Relaxed structures: amorphous SiO2/HfO2 with an oxide layer of 50% Tc and 50% Zr

Each slab has the added oxide between SiO2 below and HfO2 above. Learned potentials melted, quenched and relaxed it. DFT then relaxed only its middle, for up to 12 steps.

A slab (Hf24O118Si24Tc4Zr4), relaxed in r2SCAN:
174
Lattice="10.5 0 0 0 10.5 0 0 0 31" pbc="T T F"
O 1.223 1.496 5.382
O 0.797 4.043 5.375
O 8.543 4.627 5.351
O 10.306 6.548 5.373
O 5.775 4.204 5.612
O 3.434 2.932 5.667
O 0.224 9.252 5.711
Si 10.056 5 5.856
Si 1.808 2.898 5.991
Si 1.114 0.074 6.164
Si 7.151 4.893 6.175
O 6.842 6.506 6.207
O 2.092 7.518 6.203
O 2.669 10.062 6.217
Si 0.482 7.724 6.255
O 4.549 8.046 6.513
Si 4.738 3.371 6.569
Si 3.081 8.616 6.851
Si 5.918 7.465 7.144
O 5.706 2.26 7.34
O 0.391 0.531 7.532
O 10.038 4.964 7.487
O 1.788 3.089 7.629
O 7.397 4.171 7.622
O 6.677 8.809 7.626
O 8.363 1.619 7.717
O 4.088 4.281 7.766
O 0.072 7.45 7.831
Si 7.131 2.637 8.106
Si 9.507 0.617 8.339
O 5.611 6.534 8.437
O 2.691 8.867 8.416
O 8.942 9.605 8.444
Si 2.647 4.184 8.501
O 1.87 5.605 8.491
Si 0.286 5.98 8.511
Si 7.537 9.067 8.972
O 6.866 2.77 9.685
O 9.847 1.087 9.849
O 6.884 10.311 9.801
Si 5.896 6.994 9.931
O 7.325 7.803 9.932
Si 3.397 8.928 9.913
O 2.793 3.702 10.047
O 10.075 5.859 9.955
O 4.276 10.292 9.99
O 4.493 7.756 10.251
Si 5.643 10.407 10.833
O 10.433 3.362 10.864
O 6.273 5.775 10.863
Si 9.797 1.903 11.233
Si 10.44 4.925 11.219
O 2.387 8.981 11.176
Si 6.804 2.477 11.266
O 5.722 1.322 11.555
Si 2.69 4.306 11.554
O 1.432 5.336 11.666
O 8.291 2.179 11.755
O 4.016 5.159 11.855
O 5.771 9.254 12.002
Si 5.606 5.081 12.133
O 6.246 3.635 12.217
O 0 1.173 12.473
O 9.371 5.147 12.451
O 8.195 10.043 12.542
O 2.512 3.222 12.727
O 7.67 7.48 12.825
Si 2.44 9.037 12.821
O 0.901 9.12 13.309
O 3.151 7.688 13.379
Tc 7.041 8.923 13.36
O 3.325 10.299 13.424
O 5.858 5.849 13.502
Zr 9.909 10.297 13.794
O 5.924 0.237 14.322
Si 2.939 3.325 14.313
Tc 9.442 4.904 14.276
Si 4.338 0.572 14.45
O 4.055 2.157 14.479
Zr 4.326 6.592 14.46
O 5.824 8.235 14.643
O 3.528 4.794 14.661
O 9.447 3.285 14.796
O 0.357 5.61 14.809
O 8.083 9.361 14.846
O 8.137 5.677 14.992
O 1.689 3.067 15.276
O 10.336 0.586 15.511
O 1.586 8.393 15.793
O 4.196 0.059 16.029
O 9.655 7.568 16.116
Zr 6.277 9.799 16.272
Zr 0.534 2.079 16.542
O 3.955 7.139 16.503
O 7.531 0.616 16.914
Tc 2.377 7.692 17.079
O 7.093 7.892 17.139
Tc 8.678 7.21 17.422
O 1.888 1.202 17.609
O 1.455 6.416 17.634
O 8.648 5.532 17.748
Hf 3.785 0.853 17.96
O 9.686 2.636 17.952
O 5.345 9.893 18.186
O 4.542 2.586 18.272
O 2.528 8.94 18.308
Hf 8.226 1.348 18.589
O 9.375 8.049 18.771
O 7.176 2.863 18.985
Hf 5.384 3.831 19.622
Hf 8.928 4.007 19.814
O 0.013 5.103 19.798
O 4.068 5.313 19.758
O 7.577 10.325 19.753
O 3.618 0.25 19.936
O 7.158 5.098 20.008
O 0.282 10.03 20.13
Hf 5.601 9.49 20.256
Hf 2.193 9.167 20.424
O 9.398 2.169 20.519
O 4.075 8.156 20.681
Hf 8.923 9.078 20.653
O 6.946 8.058 20.766
O 1.652 7.362 20.925
O 4.949 2.79 21.163
O 1.887 2.192 21.397
Hf 3.654 6.239 21.419
Hf 0.308 5.968 21.536
Hf 0.256 1.105 21.569
Hf 7.353 6.268 21.626
O 9.252 7.355 21.575
Hf 3.689 1.407 21.697
O 8.961 4.845 21.928
O 5.288 10.424 21.946
O 2.07 5.113 22.098
O 5.488 5.55 22.063
O 2.055 10.225 22.088
O 9.171 10.281 22.137
O 0.25 1.047 23.723
O 3.756 1.044 23.718
O 7.261 1.044 23.718
O 0.259 6.299 23.732
O 3.765 6.299 23.723
O 7.26 6.297 23.727
O 0.257 3.773 23.921
O 3.76 3.77 23.909
O 7.259 3.769 23.918
O 0.255 9.019 23.924
O 3.756 9.019 23.917
O 7.259 9.016 23.919
Hf 2.01 4.889 24.207
Hf 5.51 4.888 24.206
Hf 9.007 4.889 24.213
Hf 2.006 10.136 24.206
Hf 5.508 10.133 24.2
Hf 9.006 10.136 24.207
Hf 0.256 2.301 25.307
Hf 3.758 2.301 25.299
Hf 7.257 2.296 25.304
Hf 3.759 7.55 25.31
Hf 7.257 7.549 25.314
Hf 0.257 7.552 25.317
O 2.006 1.009 25.674
O 5.508 1.005 25.669
O 9.003 1.006 25.68
O 2.011 3.449 25.729
O 5.505 3.447 25.73
O 9.005 3.448 25.737
O 2.016 6.257 25.682
O 5.509 6.255 25.683
O 9.007 6.256 25.689
O 2.007 8.7 25.737
O 5.507 8.698 25.733
O 9.005 8.7 25.741

A slab (Hf24O118Si24Tc4Zr4), relaxed in r2SCAN:
174
Lattice="10.5 0 0 0 10.5 0 0 0 31" pbc="T T F"
O 4.267 8.167 5.445
O 5.078 5.465 5.498
O 4.216 2.88 5.573
O 3.462 0.288 5.688
O 9.48 2.924 5.885
O 6.843 3.628 5.937
O 1.594 2.156 5.967
Si 5.203 6.975 6.124
O 1.657 8.867 6.084
Si 3.172 1.799 6.244
Si 5.261 3.991 6.198
O 6.788 7.422 6.226
Si 3.259 9.254 6.195
O 10.28 0.239 6.32
O 8.656 5.58 6.407
Si 0.085 1.847 6.516
Si 8.335 3.964 6.512
O 9.494 8.159 6.456
Si 0.212 9.227 6.807
Si 8.275 7.118 6.888
O 4.516 6.729 7.564
O 4.916 3.97 7.81
O 3.715 9.208 7.765
O 3.427 1.845 7.855
O 0.013 2.103 8.118
O 8.313 3.641 8.092
O 0.502 9.185 8.426
O 8.092 7.309 8.508
Si 3.869 7.798 8.563
Si 4.4 2.756 8.784
Si 9.313 2.744 8.986
O 2.362 7.375 8.991
O 5.733 1.923 9.179
O 8.422 1.401 9.29
Si 1.087 8.235 9.57
Si 7.009 1.535 10.047
O 10.36 7.255 10.018
Si 8.713 7.355 10.012
O 4.652 7.795 10.006
O 3.74 3.171 10.197
O 9.917 3.55 10.228
O 1.538 9.335 10.694
O 7.982 6.14 10.789
O 8.355 8.715 10.79
O 6.689 0.189 10.865
O 7.305 2.806 11.001
O 2.979 1.084 11.586
Si 4.223 7.575 11.577
Si 3.749 2.527 11.704
O 3.156 6.333 11.704
Si 10.213 3.851 11.784
O 1.026 4.787 11.795
Si 7.726 9.825 11.77
Si 2.454 10.056 11.806
O 3.644 9.012 12.085
O 8.911 0.283 12.311
Si 7.824 5.61 12.318
O 5.197 2.293 12.392
Si 6.646 3.028 12.457
Si 2.414 5.142 12.509
O 10.277 2.464 12.622
O 3.131 3.697 12.642
O 6.538 4.636 12.572
O 9.12 4.707 12.577
O 5.405 7.218 12.588
O 6.905 9.256 13.027
O 1.531 10.16 13.176
Si 9.108 1.545 13.311
O 7.808 6.824 13.36
O 7.664 2.312 13.492
Si 6.531 7.797 13.634
O 2.18 5.724 14.042
O 9.604 1.105 14.779
Tc 2.038 9.959 14.926
O 10.061 5.899 15.036
O 3.643 9.507 15.001
O 6.125 7.746 15.177
O 6.09 4.494 15.393
Tc 1.095 5.499 15.521
O 1.088 8.662 15.566
O 8.066 9.395 15.565
O 1.773 0.916 15.798
O 1.081 3.885 15.918
Tc 8.676 0.382 16.304
O 7.403 1.603 16.42
O 3.809 5.054 16.674
Tc 5.438 4.701 16.917
O 1.497 6.499 16.901
Zr 6.828 8.284 17.004
O 9.013 7.696 17.108
O 10.193 10.214 17.128
O 5.379 9.668 17.25
O 6.236 6.163 17.546
O 5.586 3.086 17.643
O 9.778 2.46 17.817
Zr 0.5 8.264 17.797
Zr 6.025 0.905 17.886
Zr 0.997 1.34 17.904
O 2.501 2.6 17.912
O 9.352 6.505 17.872
O 7.744 10.05 17.954
O 1.944 9.793 18.1
O 4.508 0.959 19.319
O 4.506 4.686 19.518
O 1.729 7.671 19.489
O 7.194 8.016 19.525
O 9.821 8.385 19.522
O 9.797 0.873 19.64
O 7.154 1.285 19.601
Hf 8.811 2.878 19.557
O 7.35 4.498 19.625
O 9.821 4.643 19.562
O 4.31 8.047 19.608
O 1.997 4.663 19.724
O 1.934 1.151 19.823
Hf 3.166 2.978 19.763
Hf 8.524 6.224 19.844
Hf 3.225 9.804 19.778
Hf 8.49 9.847 19.974
Hf 3.282 6.287 20.057
Hf 5.944 4.523 21.116
Hf 5.821 8.068 21.116
Hf 5.838 1.16 21.21
O 4.699 2.803 21.208
O 9.98 2.808 21.233
Hf 0.614 4.591 21.17
Hf 0.59 8.081 21.197
Hf 0.545 1.037 21.27
O 9.94 6.394 21.314
O 4.748 9.875 21.29
O 4.746 6.318 21.45
O 7.251 6.324 21.548
O 2.035 9.7 21.478
O 1.994 2.897 21.613
O 7.242 9.836 21.565
O 9.94 9.789 21.57
O 7.208 2.821 21.664
O 2.007 6.361 21.671
O 0.856 1.081 23.285
O 6.106 1.078 23.285
O 0.856 4.579 23.286
O 6.104 4.58 23.286
O 0.856 8.08 23.284
O 6.106 8.076 23.284
O 3.384 1.08 23.485
O 8.636 1.077 23.484
O 3.384 4.583 23.485
O 8.634 4.574 23.485
O 3.385 8.081 23.483
O 8.635 8.078 23.482
Hf 2.274 2.831 23.769
Hf 7.523 2.826 23.77
Hf 2.273 6.332 23.77
Hf 7.524 6.327 23.769
Hf 2.273 9.829 23.769
Hf 7.524 9.828 23.769
Hf 4.859 1.078 24.872
Hf 10.112 1.075 24.872
Hf 4.859 4.58 24.873
Hf 10.11 4.575 24.872
Hf 4.861 8.078 24.871
Hf 10.109 8.076 24.871
O 0.907 2.827 25.242
O 6.154 2.828 25.241
O 0.908 6.33 25.243
O 6.158 6.331 25.244
O 0.907 9.828 25.242
O 6.156 9.831 25.241
O 3.713 2.832 25.297
O 8.966 2.825 25.297
O 3.716 6.332 25.296
O 8.967 6.326 25.294
O 3.715 9.829 25.296
O 8.966 9.826 25.296

A slab (Hf24O118Si24Tc4Zr4), relaxed in r2SCAN:
174
Lattice="10.5 0 0 0 10.5 0 0 0 31" pbc="T T F"
O 6.141 0.869 5.324
O 4.824 8.987 5.445
O 5.346 5.989 5.502
O 8.602 1.873 5.611
O 6.362 3.542 5.551
O 3.577 0.885 5.944
Si 7.016 2.098 5.951
Si 4.957 0.007 6.052
O 0.947 1.643 6.085
O 10.083 3.88 6.074
O 9.335 6.486 6.135
Si 5.143 7.518 6.112
O 1.465 5.712 6.178
Si 9.977 2.309 6.42
Si 5.979 4.816 6.48
Si 10.425 5.354 6.63
O 6.708 7.78 6.592
O 1.809 9.721 6.737
Si 2.174 0.802 6.765
Si 7.979 6.825 7.01
O 3.753 7.246 6.975
O 7.331 5.355 7.199
Si 2.366 6.455 7.329
O 6.782 2.084 7.563
O 5.356 10.391 7.649
O 5.014 4.557 7.761
O 1.222 7.476 7.874
O 9.706 1.882 7.966
Si 1.21 9.049 8.084
O 10.347 5.186 8.245
O 8.545 7.534 8.33
Si 6.513 0.741 8.421
O 2.41 1.189 8.361
O 10.334 9.829 8.359
O 7.905 10.429 8.439
O 2.702 5.34 8.456
Si 9.359 0.531 8.8
Si 4.13 4.897 9.077
O 2.078 9.44 9.456
O 4.035 3.35 9.72
Si 9.824 4.955 9.745
Si 2.392 0.501 9.801
O 6.062 1.391 9.841
O 8.186 5.231 9.763
Si 8.524 6.862 9.845
O 4.686 5.94 10.129
O 9.342 1.058 10.333
O 10.056 6.482 10.412
Si 4.725 2.091 10.454
O 10.328 3.607 10.478
O 3.776 0.771 10.562
O 1.339 1.355 10.664
O 7.648 7.708 10.905
Si 10.443 2.052 11.002
O 5.048 2.623 11.955
O 2.1 7.088 12.415
Si 7.311 7.553 12.482
O 3.291 9.545 12.514
O 10.347 2.045 12.587
O 5.681 7.97 12.698
O 3.78 4.901 12.843
O 7.535 6.091 13.055
O 0.967 4.769 13.241
O 5.575 0.243 13.315
Si 4.566 3.39 13.286
O 8.095 8.728 13.273
Tc 2.317 5.758 13.375
Tc 4.692 9.327 13.38
Si 9.962 1.788 14.116
O 3.427 2.642 14.105
O 5.832 3.931 14.085
O 9.475 0.24 14.288
Zr 7.79 4.487 14.322
O 8.749 2.816 14.398
Si 8.628 9.427 14.633
O 4.206 9.012 15.006
O 0.75 2.008 15.071
O 2.364 6.314 15.102
O 9.217 5.603 15.274
O 9.632 8.304 15.364
O 7.388 9.717 15.644
Hf 2.435 2.629 15.897
Si 9.088 6.93 16.126
O 3.795 0.918 16.182
O 3.526 4.302 16.342
O 7.132 4.346 16.342
O 1.08 4.386 16.411
Si 2.382 5.4 16.562
O 7.591 7.201 16.675
O 2.088 9.185 16.709
Tc 3.689 9.9 17.012
O 5.088 8.928 17.38
O 9.981 6.91 17.516
Hf 7.199 8.994 17.494
O 9.251 2.1 17.58
O 1.799 2.221 17.838
O 2.299 6.402 17.79
Zr 0.386 8.749 17.831
O 9.137 9.679 17.784
Zr 10.478 3.546 17.944
O 5.609 5.879 17.852
Tc 6.699 4.645 18.002
O 8.72 4.829 18.213
O 5.818 3.196 18.361
O 3.411 0.024 18.635
O 6.961 0.191 18.694
Hf 9.007 0.854 19.092
O 0.558 10.326 19.248
O 7.71 7.911 19.403
O 0.512 5.033 19.459
Zr 9.101 6.291 19.641
O 3.537 7.959 19.645
Hf 1.969 1.333 19.744
O 0.373 7.756 19.663
Hf 5.768 1.445 19.844
O 0.13 2.396 19.774
O 3.847 2.187 19.885
O 3.943 5.13 19.923
O 7.065 5.098 19.866
Hf 2.373 6.343 19.896
O 7.631 2.206 19.986
O 9.017 10.186 20.888
O 5.561 10.294 20.943
Hf 3.706 3.745 21.236
Hf 7.389 8.858 21.179
Hf 3.895 8.985 21.227
Hf 0.391 9.13 21.195
O 2.202 10.273 21.15
Hf 7.615 3.719 21.302
Hf 0.353 3.882 21.27
O 9.177 5.099 21.281
O 2.045 5.017 21.535
O 2.011 2.489 21.592
O 5.666 2.82 21.603
O 2.066 7.754 21.718
O 9.101 7.765 21.692
O 5.647 7.854 21.748
O 9.214 2.641 21.862
O 0.373 3.729 23.374
O 3.866 3.731 23.372
O 7.374 3.728 23.371
O 0.372 8.978 23.369
O 3.866 8.981 23.369
O 7.374 8.979 23.366
O 0.376 1.202 23.564
O 3.874 1.206 23.563
O 7.376 1.204 23.565
O 0.377 6.451 23.565
O 3.874 6.455 23.564
O 7.376 6.452 23.558
Hf 5.627 7.57 23.85
Hf 2.124 2.323 23.856
Hf 5.626 2.321 23.855
Hf 9.127 2.32 23.856
Hf 2.124 7.572 23.855
Hf 9.127 7.569 23.852
Hf 0.376 4.985 24.958
Hf 3.874 4.988 24.955
Hf 7.377 4.987 24.951
Hf 0.375 10.234 24.954
Hf 3.874 10.237 24.953
Hf 7.376 10.233 24.952
O 2.124 3.695 25.328
O 5.624 3.696 25.323
O 9.126 3.693 25.327
O 2.122 8.945 25.324
O 5.625 8.944 25.318
O 9.124 8.942 25.321
O 2.126 0.887 25.383
O 5.625 0.885 25.381
O 9.126 0.883 25.383
O 2.127 6.138 25.385
O 5.628 6.136 25.379
O 9.124 6.136 25.381

A slab (Hf24O118Si24Tc4Zr4), relaxed in r2SCAN:
174
Lattice="10.5 0 0 0 10.5 0 0 0 31" pbc="T T F"
O 1.266 4.502 5.352
O 9.204 5.132 5.529
O 0.423 7.21 5.461
O 2.024 1.841 5.678
O 6.231 4.824 5.717
O 1.295 9.807 5.745
O 7.524 7.031 5.786
Si 0.225 5.643 5.917
O 9.134 9.117 5.9
O 6.347 9.361 5.867
O 3.734 3.728 6.061
Si 7.704 5.474 6.124
Si 2.143 3.384 6.181
Si 0.193 8.676 6.186
Si 7.675 8.526 6.347
O 3.873 10.435 6.269
Si 2.305 0.413 6.411
Si 4.957 4.532 6.746
Si 5.14 9.681 6.942
O 4.251 5.845 7.384
O 0.579 5.734 7.511
O 1.551 3.405 7.723
O 7.866 5.01 7.672
O 4.654 8.32 7.682
O 0.396 8.59 7.777
O 2.048 0.667 7.995
O 5.615 3.677 7.962
O 7.579 8.41 7.973
O 5.914 10.472 8.144
O 7.849 2.363 8.412
Si 7.139 3.821 8.492
Si 4.088 7.032 8.472
Si 1.022 4.642 8.635
O 2.556 7.418 8.822
Si 7.001 9.549 8.967
Si 1.189 8.236 9.125
O 10.322 1.427 9.237
O 8.261 10.489 9.312
Si 1.254 0.689 9.364
Si 8.723 1.501 9.495
O 10.206 4.666 9.628
O 2.215 4.921 9.712
O 4.993 6.521 9.719
O 1.293 9.658 9.934
O 6.868 4.416 9.972
O 0.263 7.257 10.011
O 2.17 1.615 10.312
O 6.601 8.944 10.408
Si 5.627 5.266 10.586
Si 10.039 5.96 10.665
O 4.406 4.241 10.862
O 8.413 2.084 10.971
O 8.511 6.334 11.017
Si 2.909 4.754 11.177
Si 2.314 1.939 11.855
O 6.139 5.842 11.99
Si 6.869 9.235 11.997
O 2.204 3.525 12.08
O 0.203 5.612 12.072
O 2.826 5.944 12.23
O 7.937 10.435 12.334
Si 7.789 1.575 12.384
Si 7.623 6.349 12.392
O 3.603 1.252 12.461
O 6.172 1.821 12.482
O 5.415 9.775 12.502
O 0.971 1.229 12.579
O 7.412 7.929 12.771
O 10.394 9.066 12.903
Si 5.051 0.775 13.009
O 8.526 2.302 13.605
O 8.217 5.4 13.553
Zr 1.357 5.465 13.635
Tc 0.684 10.312 13.657
O 2.224 9.798 14.096
O 0.328 3.944 14.36
O 4.927 0.683 14.602
Zr 8.922 3.953 14.745
O 0.5 6.823 14.874
O 10.339 0.34 15.072
O 3.06 5.355 15.095
O 5.676 6.237 15.275
O 3.603 8.114 15.355
Tc 4.128 6.511 15.836
O 7.058 3.212 15.895
Zr 3.95 10.171 15.963
O 9.082 5.644 16.167
O 9.145 8.393 16.161
O 2.328 0.689 16.517
Tc 10.106 7.061 16.499
O 9.802 3.054 16.74
O 7.586 0.611 16.781
Hf 0.525 1.269 16.929
O 5.279 9.291 17.007
O 4.995 1.702 17.075
Tc 6.685 2.02 17.094
O 1.202 7.741 17.127
O 4.13 6.304 17.529
O 0.92 5.162 17.581
O 7.231 6.908 17.93
Si 0.042 3.893 17.979
Zr 6.711 8.777 18.329
O 0.037 0.166 18.358
O 9.749 6.899 18.385
O 0.993 2.618 18.47
O 7.195 2.654 18.623
Hf 1.302 6.821 18.967
O 6.006 0.229 19.137
O 9.522 4.346 19.243
O 2.92 7.992 19.338
Hf 7.954 5.876 19.395
O 8.42 9.475 19.48
O 2.614 0.222 19.75
O 6.011 5.212 19.795
O 2.572 5.427 19.784
O 5.693 8.061 19.762
Hf 0.779 1.005 20.049
Hf 4.362 6.649 20.104
Hf 7.679 0.756 20.215
Hf 4.469 0.932 20.233
O 9.334 1.851 20.429
O 3.962 2.853 20.492
O 0.669 7.881 20.629
O 8.384 7.044 20.876
O 6.23 1.862 21.098
O 1.115 2.613 21.195
Hf 9.332 8.698 21.218
Hf 2.524 8.96 21.176
Hf 9.72 3.65 21.313
Hf 5.864 3.809 21.262
Hf 2.485 4.089 21.262
O 7.835 4.423 21.504
O 0.623 10.213 21.613
O 0.647 5.016 21.736
O 3.77 7.55 21.685
O 4.286 5.018 21.782
O 7.963 10.214 21.821
O 4.097 10.324 21.764
O 5.977 3.747 23.407
O 2.474 3.755 23.403
O 9.473 3.751 23.404
O 2.469 9.002 23.403
O 5.975 8.998 23.409
O 9.465 9.001 23.407
O 2.474 1.026 23.605
O 5.974 1.022 23.612
O 9.472 1.026 23.607
O 2.472 6.278 23.589
O 5.971 6.272 23.597
O 9.469 6.275 23.593
Hf 0.72 5.161 23.881
Hf 4.219 5.159 23.887
Hf 7.721 5.156 23.887
Hf 0.721 10.412 23.893
Hf 4.222 10.412 23.899
Hf 7.723 10.409 23.9
Hf 2.474 2.497 24.989
Hf 5.975 2.494 24.994
Hf 9.475 2.497 24.991
Hf 2.47 7.742 24.983
Hf 5.972 7.739 24.987
Hf 9.47 7.74 24.985
O 0.725 1.345 25.42
O 4.223 1.345 25.426
O 7.725 1.343 25.428
O 0.723 3.786 25.355
O 4.221 3.785 25.359
O 7.726 3.784 25.362
O 0.722 6.59 25.409
O 4.218 6.59 25.413
O 7.72 6.588 25.414
O 0.717 9.031 25.358
O 4.216 9.03 25.361
O 7.719 9.028 25.367

A slab (Hf24O118Si24Tc4Zr4), relaxed in r2SCAN:
174
Lattice="10.5 0 0 0 10.5 0 0 0 31" pbc="T T F"
O 4.432 2.27 5.343
O 1.666 3.479 5.46
O 6.175 0.134 5.628
O 9.395 3.806 5.687
O 7.003 2.709 5.761
O 8.606 9.774 6.012
Si 5.783 1.675 6.07
Si 3.135 2.977 6.076
O 7.207 5.324 6.303
O 6.801 7.912 6.285
O 0.163 8.031 6.335
Si 0.353 3.848 6.411
Si 7.929 3.869 6.413
Si 7.053 9.508 6.454
O 0.58 0.2 6.568
O 3.737 4.37 6.641
O 2.503 6.864 6.788
Si 10.016 9.482 6.751
O 0.433 5.36 7.028
O 2.725 1.775 7.081
Si 6.63 6.561 7.19
Si 0.928 6.899 7.241
Si 3.577 5.791 7.387
O 5.041 6.431 7.478
Si 1.262 1.297 7.571
O 0.365 2.667 7.558
O 5.627 1.62 7.704
O 8.175 3.65 8
O 6.676 9.743 8.027
O 9.646 9.429 8.319
O 7.392 6.573 8.634
Si 6.426 0.661 8.762
O 2.892 5.455 8.818
O 0.65 7.372 8.796
O 1.536 0.612 9
O 7.923 1.244 9.025
Si 8.282 2.8 9.347
Si 10.215 8.47 9.517
O 9.796 2.933 9.935
O 5.445 0.455 10.027
Si 7.754 6.765 10.215
O 9.024 7.76 10.314
Si 3.046 5.797 10.384
Si 1.378 0.205 10.549
O 7.218 3.253 10.454
O 0.628 9.274 10.583
O 4.079 6.986 10.727
O 8.063 5.407 11.009
O 6.575 7.535 11.016
O 2.896 0.169 11.081
O 3.304 4.383 11.229
O 1.631 6.056 11.213
Si 4.491 0.217 11.305
O 0.46 1.174 11.476
Si 10.192 2.602 11.467
Si 5.151 7.708 11.717
Si 7.679 4.032 11.915
O 4.862 9.276 11.94
O 0.769 3.639 12.091
Si 1.939 4.709 12.108
O 4.76 1.424 12.344
O 8.813 2.765 12.294
O 6.14 3.791 12.544
Si 5.409 2.575 13.246
O 5.12 7.064 13.212
O 8.19 4.831 13.353
O 2.337 5.012 13.638
O 8.883 7.336 13.812
O 4.14 3.202 14.138
O 8.173 10.097 14.085
O 6.37 1.869 14.332
O 0.292 9.201 14.287
Si 8.281 5.87 14.503
Tc 9.216 8.853 14.71
Si 5.325 6.827 14.789
O 1.547 2.952 15.006
O 6.838 6.351 15.084
Tc 2.888 4.015 15.183
Zr 7.851 1.297 15.433
O 4.234 5.734 15.37
O 9.173 2.676 15.639
O 9.344 5.465 15.645
O 4.865 8.104 15.749
O 1.84 5.222 16.119
O 8.694 8.161 16.243
Zr 10.463 3.947 16.33
O 1.698 8.371 16.266
O 9.64 10.432 16.278
Hf 3.098 7.051 16.609
O 6.912 0.04 16.729
O 3.525 3.225 16.707
O 3.216 0.254 16.875
O 6.72 2.584 17.067
Zr 1.12 10.037 17.142
O 1.054 1.799 17.314
Hf 5.016 9.743 17.34
O 6.577 5.263 17.672
Hf 8.424 9.582 17.875
O 3.724 8.419 18.07
Hf 3.091 1.814 18.224
O 10.15 3.861 18.238
Tc 6.572 3.73 18.327
O 3.048 6.037 18.254
O 6.52 8.672 18.309
O 10.418 8.794 18.293
O 4.747 0.604 18.991
O 8.935 0.724 19.106
O 1.583 0.33 19.169
Zr 0.162 2.185 19.195
O 5.097 3.502 19.295
O 7.922 3.62 19.405
O 2.004 2.835 19.531
O 1.384 5.706 19.814
O 5.231 6.214 19.832
O 8.576 6.368 19.822
Hf 3.392 7.3 19.763
O 8.474 8.805 19.789
Hf 10.228 7.73 20.067
Hf 6.669 7.75 20.16
O 1.759 8.376 20.351
O 4.72 8.669 20.51
Hf 5.178 0.048 21.063
Hf 1.484 10.254 21.135
Hf 8.54 10.466 21.094
O 10.493 3.845 21.185
Hf 5.023 4.838 21.221
Hf 8.38 4.957 21.192
Tc 1.464 4.857 21.288
O 10.408 1.174 21.387
O 2.972 3.946 21.457
O 6.714 3.93 21.499
O 10.19 9.167 21.459
O 6.85 9.265 21.457
O 3.298 0.72 21.582
O 6.854 1.182 21.55
O 3.226 6.314 21.638
O 10.469 6.31 21.688
O 6.873 6.382 21.72
O 1.564 5.211 23.272
O 5.063 5.213 23.27
O 8.572 5.212 23.272
O 1.565 10.461 23.271
O 5.066 10.465 23.271
O 8.573 10.46 23.272
O 1.564 2.489 23.467
O 5.061 2.492 23.464
O 8.562 2.489 23.469
O 1.561 7.739 23.471
O 5.061 7.74 23.468
O 8.558 7.738 23.47
Hf 3.312 1.377 23.755
Hf 6.811 1.379 23.756
Hf 10.313 1.376 23.755
Hf 3.31 6.628 23.756
Hf 6.809 6.628 23.758
Hf 10.31 6.626 23.758
Hf 1.564 3.962 24.856
Hf 5.062 3.963 24.855
Hf 8.565 3.963 24.856
Hf 1.562 9.213 24.857
Hf 5.062 9.214 24.856
Hf 8.562 9.212 24.857
O 3.311 0.008 25.227
O 6.814 0.008 25.226
O 10.314 0.006 25.229
O 3.312 5.259 25.229
O 6.813 5.257 25.227
O 10.314 5.257 25.231
O 3.314 2.817 25.281
O 6.81 2.818 25.28
O 10.313 2.816 25.279
O 3.312 8.068 25.282
O 6.808 8.066 25.284
O 10.309 8.066 25.281
